Relaxed structures from a DFT study of these cases:
- MoO2Cl2 adsorbed on a full inhibitor layer of hexanethiol (bound by HexSH → C6H13S* + ½ H2; 5.6 per nm²) on bare TiN(100)
- the reaction [C6H13S]* + MoO2Cl2 → Cl* + [C6H13S]MoO2Cl at a full inhibitor layer of hexanethiol (bound by HexSH → C6H13S* + ½ H2; 5.6 per nm²) on bare TiN(100)
- the reaction MoO2Cl2 → MoO2Cl* + Cl* at a full inhibitor layer of hexanethiol (bound by HexSH → C6H13S* + ½ H2; 5.6 per nm²) on bare TiN(100)
- MoO2Cl2 adsorbed on a full inhibitor layer of hexanethiol (bound by HexSH → C6H13S* + ½ H2; 5.6 per nm²), less one molecule per cell, on bare TiN(100)
- the reaction [C6H13S]* + MoO2Cl2 → Cl* + [C6H13S]MoO2Cl at a full inhibitor layer of hexanethiol (bound by HexSH → C6H13S* + ½ H2; 5.6 per nm²), less one molecule per cell, on bare TiN(100)

They can include metastable forms and reference structures, such as a clean host or a free molecule. Learned potentials proposed many of the starting structures, and made any amorphous part.

A slab (C54Cl2H117MoN80O2S9Ti80), relaxed in r2SCAN+rVV10 with the first 80 atoms held:
345
Lattice="13.3585 0 0 0 13.3585 0 0 0 30" pbc="T T F"
N 0 0 6
N 6.679 0 6
Ti 4.676 0.668 6
Ti 11.355 0.668 6
N 2.672 1.336 6
N 9.351 1.336 6
Ti 0.668 2.004 6
Ti 7.347 2.004 6
N 5.343 2.672 6
N 12.023 2.672 6
Ti 3.34 3.34 6
Ti 10.019 3.34 6
N 1.336 4.008 6
N 8.015 4.008 6
Ti 6.011 4.676 6
Ti 12.691 4.676 6
N 4.008 5.343 6
N 10.687 5.343 6
Ti 2.004 6.011 6
Ti 8.683 6.011 6
N 0 6.679 6
N 6.679 6.679 6
Ti 4.676 7.347 6
Ti 11.355 7.347 6
N 2.672 8.015 6
N 9.351 8.015 6
Ti 0.668 8.683 6
Ti 7.347 8.683 6
N 5.343 9.351 6
N 12.023 9.351 6
Ti 3.34 10.019 6
Ti 10.019 10.019 6
N 1.336 10.687 6
N 8.015 10.687 6
Ti 6.011 11.355 6
Ti 12.691 11.355 6
N 4.008 12.023 6
N 10.687 12.023 6
Ti 2.004 12.691 6
Ti 8.683 12.691 6
Ti 0 0 8.112
Ti 6.679 0 8.112
N 4.676 0.668 8.112
N 11.355 0.668 8.112
Ti 2.672 1.336 8.112
Ti 9.351 1.336 8.112
N 0.668 2.004 8.112
N 7.347 2.004 8.112
Ti 5.343 2.672 8.112
Ti 12.023 2.672 8.112
N 3.34 3.34 8.112
N 10.019 3.34 8.112
Ti 1.336 4.008 8.112
Ti 8.015 4.008 8.112
N 6.011 4.676 8.112
N 12.691 4.676 8.112
Ti 4.008 5.343 8.112
Ti 10.687 5.343 8.112
N 2.004 6.011 8.112
N 8.683 6.011 8.112
Ti 0 6.679 8.112
Ti 6.679 6.679 8.112
N 4.676 7.347 8.112
N 11.355 7.347 8.112
Ti 2.672 8.015 8.112
Ti 9.351 8.015 8.112
N 0.668 8.683 8.112
N 7.347 8.683 8.112
Ti 5.343 9.351 8.112
Ti 12.023 9.351 8.112
N 3.34 10.019 8.112
N 10.019 10.019 8.112
Ti 1.336 10.687 8.112
Ti 8.015 10.687 8.112
N 6.011 11.355 8.112
N 12.691 11.355 8.112
Ti 4.008 12.023 8.112
Ti 10.687 12.023 8.112
N 2.004 12.691 8.112
N 8.683 12.691 8.112
Ti 4.682 0.676 10.216
Ti 11.343 0.66 10.23
Ti 0.682 2.013 10.223
Ti 7.336 1.995 10.227
Ti 10.034 3.34 10.219
Ti 3.335 3.357 10.24
Ti 5.994 4.691 10.239
Ti 12.685 4.676 10.235
Ti 2.045 6.016 10.248
Ti 8.671 5.996 10.233
Ti 11.362 7.35 10.217
Ti 0.656 8.656 10.236
Ti 7.339 8.683 10.235
N 5.344 9.347 10.243
Ti 3.355 10.009 10.212
Ti 10.005 10.004 10.232
N 1.336 10.681 10.25
Ti 5.999 11.359 10.205
Ti 12.685 11.364 10.21
Ti 1.992 12.702 10.223
Ti 8.699 12.692 10.22
N 13.351 0.011 10.259
N 2.678 1.34 10.273
N 9.346 1.341 10.26
N 5.339 2.678 10.254
N 12.029 2.661 10.268
N 1.334 4.019 10.269
N 8.013 3.994 10.275
N 4.017 5.341 10.279
N 10.683 5.347 10.258
N 0.008 6.665 10.28
N 6.677 6.683 10.265
Ti 4.666 7.332 10.274
N 2.672 8.019 10.269
N 9.348 8.003 10.275
N 12.019 9.355 10.262
N 8.01 10.689 10.266
N 3.994 12.033 10.254
N 10.687 12.009 10.265
N 6.685 13.349 10.264
N 2.047 6.032 12.244
N 11.407 7.378 12.242
N 12.742 11.386 12.241
N 11.289 0.63 12.284
N 4.731 0.685 12.258
N 0.727 2.033 12.26
N 7.291 1.957 12.282
N 3.285 3.34 12.329
N 10.075 3.362 12.254
N 12.619 4.636 12.284
N 6.044 4.694 12.272
N 8.641 5.965 12.289
N 0.604 8.667 12.314
N 7.376 8.698 12.335
N 9.954 9.982 12.294
N 3.342 10.055 12.262
Ti 1.335 10.68 12.256
N 5.949 11.355 12.251
N 1.932 12.668 12.279
N 8.748 12.717 12.252
Ti 13.347 0.027 12.371
Ti 2.673 1.298 12.374
Ti 9.348 1.344 12.38
Ti 5.344 2.635 12.365
Ti 12.038 2.644 12.367
Ti 1.32 4.034 12.39
Ti 8.043 3.962 12.367
Ti 10.683 5.352 12.385
Ti 13.35 6.646 12.391
Ti 6.714 6.678 12.378
N 4.678 7.352 12.361
Ti 2.654 8.032 12.445
Ti 9.369 7.986 12.351
Ti 5.365 9.442 12.387
Ti 12.022 9.366 12.378
Ti 8.024 10.697 12.375
Ti 10.708 11.987 12.365
Ti 3.978 12.063 12.362
Ti 6.704 13.317 12.368
Ti 4.056 5.23 12.751
O 5.292 9.272 14.245
O 3.724 6.09 14.434
S 3.595 0.003 14.515
S 12.957 1.366 14.512
S 9.001 2.665 14.517
S 0.885 5.332 14.537
S 10.488 6.639 14.534
S 11.669 10.699 14.516
S 7.64 12.058 14.51
S 5.151 3.68 14.57
Mo 4.412 7.74 14.724
S 2.357 9.032 14.731
Cl 6.701 6.743 14.822
H 10.792 0.521 15.179
H 6.904 1.716 15.247
H 2.904 3.104 15.238
H 9.508 9.848 15.167
H 5.463 11.297 15.175
H 1.406 12.55 15.162
H 12.108 4.439 15.268
H 8.639 5.387 15.439
H 0.221 8.251 15.445
C 11.754 0.665 15.685
C 7.866 1.916 15.728
C 13.083 4.604 15.739
C 10.462 9.999 15.685
C 6.428 11.363 15.676
C 2.369 12.669 15.673
C 3.867 3.184 15.755
C 9.544 5.824 15.857
H 6.742 10.34 15.9
H 8.296 0.95 16.003
H 0.131 3.623 15.995
C 1.163 8.44 15.971
H 10.834 9.014 15.975
H 2.72 11.675 15.96
H 12.125 13.034 15.962
H 4.132 2.185 16.105
H 10.156 4.988 16.205
H 1.538 7.491 16.352
H 3.437 5.141 16.529
H 1.853 1.195 16.562
H 11.161 2.51 16.606
H 7.248 3.759 16.636
H 8.731 7.672 16.585
H 9.874 11.862 16.57
H 12.484 6.428 16.708
H 0.592 10.395 16.659
H 5.898 13.169 16.698
C 2.24 0.223 16.886
C 11.606 1.557 16.909
C 7.699 2.811 16.945
C 3.806 4.184 16.901
C 10.292 10.903 16.894
C 6.295 12.179 16.945
C 12.977 5.488 16.977
C 9.226 6.784 16.991
Cl 4.402 7.845 17.066
C 0.99 9.465 17.079
H 3.242 0.403 17.295
H 12.604 1.786 17.302
H 4.822 4.371 17.271
H 0.631 5.748 17.308
H 11.28 11.116 17.32
H 8.689 3.052 17.351
H 10.163 7.128 17.446
H 7.281 12.336 17.4
H 1.972 9.691 17.511
H 4.397 11.308 17.479
H 9.764 0.705 17.646
H 5.845 1.96 17.643
H 7.385 5.858 17.588
H 8.407 10.091 17.564
H 0.34 12.856 17.615
H 1.907 3.538 17.695
H 12.432 8.729 17.741
H 11.238 4.53 17.838
C 5.377 11.481 17.943
C 10.774 0.92 18.016
C 6.85 2.165 18.035
C 9.407 10.287 17.972
C 1.357 13.02 17.993
C 2.932 3.711 18.053
C 12.245 4.832 18.143
C 8.331 6.157 18.053
C 0.063 8.941 18.17
H 5.772 10.482 18.166
H 7.274 1.188 18.299
H 9.811 9.31 18.257
H 1.732 12.035 18.293
H 11.208 13.307 18.282
H 3.291 2.741 18.418
H 12.762 3.904 18.421
H 8.794 5.238 18.435
H 0.448 7.981 18.533
H 2.508 5.668 18.845
H 7.594 8.024 18.815
H 0.915 1.558 18.921
H 8.873 12.137 18.938
H 10.232 2.753 19.01
H 6.305 3.992 19.028
H 12.873 10.854 19.003
H 4.777 13.251 19.012
H 11.649 6.676 19.082
C 1.312 0.577 19.212
C 2.91 4.711 19.202
C 8.037 7.101 19.21
C 9.292 11.162 19.213
C 5.201 12.264 19.235
C 10.683 1.787 19.266
C 6.737 3.02 19.289
C 13.27 9.892 19.349
C 12.141 5.738 19.364
H 3.942 4.924 19.511
H 2.338 0.763 19.557
H 11.697 2.015 19.62
H 10.299 11.37 19.599
H 7.744 3.234 19.672
H 13.149 6.016 19.698
H 8.981 7.393 19.691
H 6.187 12.458 19.678
H 6.166 6.217 19.755
H 0.904 10.108 19.766
H 3.338 11.365 19.816
H 7.451 10.314 19.917
H 8.878 0.916 20.033
H 4.907 2.148 19.996
H 11.382 9.124 20.029
H 12.829 13.174 20.015
H 1.089 3.997 20.092
H 10.381 4.819 20.176
C 7.101 6.503 20.251
C 8.447 10.539 20.315
C 4.323 11.559 20.26
C 0.49 0.02 20.365
C 9.889 1.142 20.393
C 5.905 2.375 20.39
C 2.113 4.233 20.407
C 12.375 9.334 20.447
C 11.383 5.102 20.521
H 4.75 10.575 20.485
H 10.34 0.176 20.643
H 7.538 5.577 20.64
H 8.881 9.573 20.596
H 6.347 1.408 20.659
H 0.904 12.41 20.666
H 2.539 3.29 20.77
H 11.877 4.166 20.805
H 12.772 8.367 20.772
H 6.322 8.366 21.041
H 1.654 6.2 21.199
H 0.027 1.925 21.298
H 7.867 12.381 21.313
H 3.729 13.344 21.34
H 9.332 2.965 21.436
H 5.317 4.207 21.39
C 6.793 7.449 21.403
H 11.834 11.23 21.358
C 2.082 5.252 21.537
H 10.734 6.932 21.49
C 4.161 12.36 21.545
C 0.442 0.95 21.569
C 9.801 2 21.647
C 5.777 3.245 21.632
C 12.241 10.258 21.649
C 8.317 11.414 21.554
C 11.26 6.006 21.739
H 3.091 5.462 21.901
H 7.705 7.734 21.935
H 1.443 1.123 21.971
H 9.295 11.612 22.001
H 5.128 12.523 22.027
H 10.794 2.201 22.057
H 6.757 3.452 22.07
H 12.245 6.281 22.127
H 6.116 6.989 22.126
H 13.213 10.438 22.115
H 7.694 10.936 22.313
H 3.511 11.854 22.261
H 13.185 0.536 22.371
H 9.213 1.507 22.424
H 5.164 2.764 22.397
H 1.488 4.9 22.384
H 11.579 9.834 22.407
H 10.709 5.516 22.544

A slab (C54Cl2H117MoN80O2S9Ti80), relaxed in r2SCAN+rVV10 with the first 80 atoms held:
345
Lattice="13.3585 0 0 0 13.3585 0 0 0 30" pbc="T T F"
N 0 0 6
N 6.679 0 6
Ti 4.676 0.668 6
Ti 11.355 0.668 6
N 2.672 1.336 6
N 9.351 1.336 6
Ti 0.668 2.004 6
Ti 7.347 2.004 6
N 5.343 2.672 6
N 12.023 2.672 6
Ti 3.34 3.34 6
Ti 10.019 3.34 6
N 1.336 4.008 6
N 8.015 4.008 6
Ti 6.011 4.676 6
Ti 12.691 4.676 6
N 4.008 5.343 6
N 10.687 5.343 6
Ti 2.004 6.011 6
Ti 8.683 6.011 6
N 0 6.679 6
N 6.679 6.679 6
Ti 4.676 7.347 6
Ti 11.355 7.347 6
N 2.672 8.015 6
N 9.351 8.015 6
Ti 0.668 8.683 6
Ti 7.347 8.683 6
N 5.343 9.351 6
N 12.023 9.351 6
Ti 3.34 10.019 6
Ti 10.019 10.019 6
N 1.336 10.687 6
N 8.015 10.687 6
Ti 6.011 11.355 6
Ti 12.691 11.355 6
N 4.008 12.023 6
N 10.687 12.023 6
Ti 2.004 12.691 6
Ti 8.683 12.691 6
Ti 0 0 8.112
Ti 6.679 0 8.112
N 4.676 0.668 8.112
N 11.355 0.668 8.112
Ti 2.672 1.336 8.112
Ti 9.351 1.336 8.112
N 0.668 2.004 8.112
N 7.347 2.004 8.112
Ti 5.343 2.672 8.112
Ti 12.023 2.672 8.112
N 3.34 3.34 8.112
N 10.019 3.34 8.112
Ti 1.336 4.008 8.112
Ti 8.015 4.008 8.112
N 6.011 4.676 8.112
N 12.691 4.676 8.112
Ti 4.008 5.343 8.112
Ti 10.687 5.343 8.112
N 2.004 6.011 8.112
N 8.683 6.011 8.112
Ti 0 6.679 8.112
Ti 6.679 6.679 8.112
N 4.676 7.347 8.112
N 11.355 7.347 8.112
Ti 2.672 8.015 8.112
Ti 9.351 8.015 8.112
N 0.668 8.683 8.112
N 7.347 8.683 8.112
Ti 5.343 9.351 8.112
Ti 12.023 9.351 8.112
N 3.34 10.019 8.112
N 10.019 10.019 8.112
Ti 1.336 10.687 8.112
Ti 8.015 10.687 8.112
N 6.011 11.355 8.112
N 12.691 11.355 8.112
Ti 4.008 12.023 8.112
Ti 10.687 12.023 8.112
N 2.004 12.691 8.112
N 8.683 12.691 8.112
Ti 4.67 0.681 10.221
Ti 11.338 0.658 10.237
Ti 0.683 2.011 10.225
Ti 7.337 2 10.228
Ti 3.327 3.337 10.232
Ti 10.031 3.342 10.218
Ti 6.014 4.661 10.204
Ti 12.675 4.673 10.236
Ti 2.018 6.003 10.216
Ti 8.696 5.999 10.215
N 6.683 6.687 10.237
Ti 4.67 7.361 10.217
Ti 11.372 7.361 10.232
Ti 7.35 8.713 10.244
Ti 3.346 10.027 10.241
Ti 10.01 10.01 10.237
Ti 5.994 11.344 10.227
Ti 12.699 11.359 10.23
Ti 1.983 12.684 10.243
Ti 8.69 12.679 10.218
N 13.35 0.01 10.273
N 2.671 1.33 10.267
N 9.342 1.341 10.263
N 5.335 2.675 10.263
N 12.025 2.66 10.265
N 1.328 4.014 10.264
N 8.022 3.996 10.257
N 4.017 5.337 10.274
N 10.687 5.355 10.262
N 0.009 6.674 10.275
N 2.673 8.016 10.253
N 9.35 8.01 10.272
Ti 0.675 8.684 10.253
N 5.343 9.353 10.26
N 12.025 9.36 10.275
N 1.338 10.68 10.263
N 8.009 10.692 10.271
N 3.995 12.035 10.278
N 10.687 12.012 10.275
N 6.678 13.35 10.267
N 6.08 4.697 12.221
N 2.064 6.008 12.236
Ti 6.685 6.69 12.217
N 12.737 11.396 12.236
N 8.716 12.728 12.243
N 11.274 0.633 12.293
N 4.727 0.695 12.255
N 0.723 2.036 12.255
N 7.275 1.974 12.28
N 3.276 3.32 12.303
N 10.072 3.37 12.256
N 12.605 4.639 12.272
N 8.623 5.969 12.257
N 4.726 7.339 12.277
N 11.425 7.383 12.272
Ti 2.696 7.976 12.327
N 3.323 10.032 12.286
N 9.954 9.982 12.294
N 5.962 11.363 12.272
N 1.942 12.677 12.312
Ti 6.691 13.333 12.325
Ti 13.345 0.024 12.378
Ti 2.686 1.33 12.405
Ti 9.334 1.356 12.374
Ti 5.333 2.702 12.373
Ti 12.02 2.658 12.369
Ti 1.328 4.032 12.383
Ti 8.032 3.973 12.36
Ti 4.038 5.315 12.406
Ti 10.672 5.377 12.366
Ti 0.021 6.663 12.38
Ti 9.353 8.002 12.379
N 0.667 8.656 12.383
N 7.362 8.682 12.425
Ti 5.34 9.39 12.435
Ti 12.026 9.381 12.377
Ti 1.376 10.642 12.392
Ti 8.016 10.691 12.413
Ti 10.677 12.007 12.396
Ti 3.973 12.086 12.368
O 4.976 9.65 14.338
S 12.887 1.489 14.5
S 8.893 2.75 14.504
S 5.004 4.178 14.491
S 0.804 5.358 14.506
S 10.184 6.797 14.495
S 11.654 10.834 14.491
S 3.571 0.312 14.575
S 7.936 11.96 14.582
Cl 3.164 7.357 14.713
H 7.962 5.984 15.049
S 1.706 10.2 14.995
H 6.704 1.899 15.097
H 11.948 4.589 15.146
H 13.131 8.836 15.138
H 10.723 0.629 15.173
H 2.833 3.461 15.257
H 9.623 9.861 15.344
H 1.337 13.139 15.309
C 7.648 2.053 15.634
C 8.892 6.158 15.606
C 11.671 0.831 15.684
C 3.798 3.638 15.741
C 12.9 4.764 15.662
H 6.349 10.577 15.723
H 1.158 8.006 15.829
C 0.627 8.956 15.806
Mo 3.919 9.533 15.776
C 10.596 10.102 15.776
C 2.302 13.238 15.808
H 8.015 1.067 15.925
H 9.235 5.178 15.946
H 13.251 3.8 16.036
H 11.064 9.152 16.047
C 7.229 11.123 16.039
H 12.069 13.229 16.018
H 4.156 2.676 16.114
H 2.588 12.263 16.19
H 3.272 5.591 16.444
H 12.311 6.692 16.396
H 7.967 10.386 16.366
H 11.032 2.712 16.503
H 6.981 3.887 16.531
H 8.149 7.996 16.455
H 1.779 1.791 16.669
O 4.095 10.962 16.661
C 7.446 2.948 16.848
C 12.743 5.769 16.796
C 8.672 7.092 16.787
H 9.772 11.817 16.78
C 11.474 1.777 16.86
C 3.679 4.667 16.854
H 6.077 12.731 16.863
C 2.2 0.832 16.986
C 10.481 11.012 16.993
H 13.075 10.371 17.133
H 4.68 4.916 17.226
H 0.379 6.024 17.184
H 9.647 7.419 17.166
C 0.195 9.391 17.192
H 11.443 11.503 17.17
C 6.895 12.073 17.176
H 12.454 2.029 17.283
H 8.426 3.209 17.265
H 3.199 1.031 17.39
Cl 4.8 8.071 17.355
H 7.758 12.717 17.386
H 5.638 1.976 17.531
H 12.786 8.681 17.526
H 9.612 0.935 17.557
H 1.807 3.947 17.64
H 10.882 4.999 17.574
H 6.905 6.132 17.562
H 0.344 13.328 17.674
C 6.609 2.286 17.938
C 11.887 5.244 17.94
C 7.898 6.429 17.919
C 10.603 1.18 17.959
C 2.805 4.211 18.014
H 2.04 10.196 17.964
C 1.335 0.212 18.082
H 9.135 9.744 18.117
H 8.41 5.502 18.209
C 1.299 9.432 18.234
H 5.771 10.548 18.202
H 11.037 0.228 18.286
H 7.102 1.363 18.259
H 12.313 4.301 18.303
H 1.831 8.472 18.258
C 10.087 10.265 18.263
C 6.503 11.321 18.446
H 1.779 12.614 18.386
H 3.215 3.297 18.461
H 10.829 9.481 18.464
H 2.253 6.196 18.636
H 5.851 4.091 18.839
H 11.265 7.134 18.778
H 7.261 8.262 18.846
H 7.376 10.797 18.847
H 9.976 3.038 18.859
H 0.737 2.065 19.011
C 6.396 3.19 19.145
C 2.672 5.285 19.085
C 11.783 6.222 19.103
C 7.756 7.328 19.138
H 5.067 12.777 19.095
C 10.452 2.099 19.166
C 1.173 1.102 19.307
H 9.262 11.978 19.271
H 3.67 5.571 19.442
H 12.793 6.536 19.401
H 11.449 2.376 19.534
H 7.371 3.542 19.507
H 8.754 7.608 19.499
C 9.987 11.181 19.475
C 5.918 12.226 19.518
C 0.753 9.742 19.623
H 0.129 10.646 19.574
H 10.951 11.683 19.632
H 2.164 1.339 19.718
H 6.657 12.983 19.81
H 8.677 1.157 19.928
H 4.717 2.085 19.912
H 0.812 4.587 19.905
H 5.992 6.368 19.886
H 0.082 8.93 19.936
H 12.687 0.233 19.981
H 10.062 5.309 20.009
C 9.658 1.472 20.304
C 5.653 2.514 20.29
C 1.811 4.861 20.267
C 11.065 5.633 20.31
C 6.971 6.678 20.269
C 0.315 0.473 20.397
H 4.794 10.651 20.441
H 2.43 10.825 20.407
H 10.163 0.557 20.628
H 6.245 1.665 20.649
H 11.591 4.724 20.627
H 7.48 5.758 20.579
H 2.537 9.092 20.632
H 8.665 9.89 20.572
H 2.229 3.951 20.712
C 1.841 9.938 20.67
H 0.76 12.875 20.696
C 9.59 10.451 20.751
C 5.46 11.463 20.754
H 1.266 6.862 20.905
H 10.358 9.705 20.987
H 4.753 4.304 21.123
H 8.952 3.317 21.209
H 10.388 7.488 21.201
H 6.243 8.502 21.181
H 6.326 10.982 21.224
H 13.078 2.334 21.338
C 1.694 5.948 21.328
H 3.876 12.831 21.321
C 9.476 2.401 21.497
C 5.359 3.455 21.45
C 10.962 6.601 21.479
C 6.783 7.595 21.468
C 0.156 1.37 21.616
H 2.676 6.206 21.733
H 8.621 12.125 21.729
H 11.953 6.935 21.8
C 4.751 12.35 21.769
H 10.443 2.695 21.915
H 6.283 3.856 21.873
H 7.746 7.901 21.885
C 9.398 11.384 21.938
H 1.125 1.574 22.079
C 1.281 10.083 22.077
H 0.577 10.918 22.137
H 5.411 13.145 22.127
H 1.059 5.636 22.16
H 10.319 11.928 22.164
H 8.9 1.924 22.292
H 4.818 2.947 22.252
H 10.468 6.142 22.339
H 6.216 7.106 22.263
H 12.871 0.917 22.372
H 0.742 9.179 22.375
H 4.412 11.782 22.637
H 2.069 10.259 22.811
H 9.105 10.837 22.836
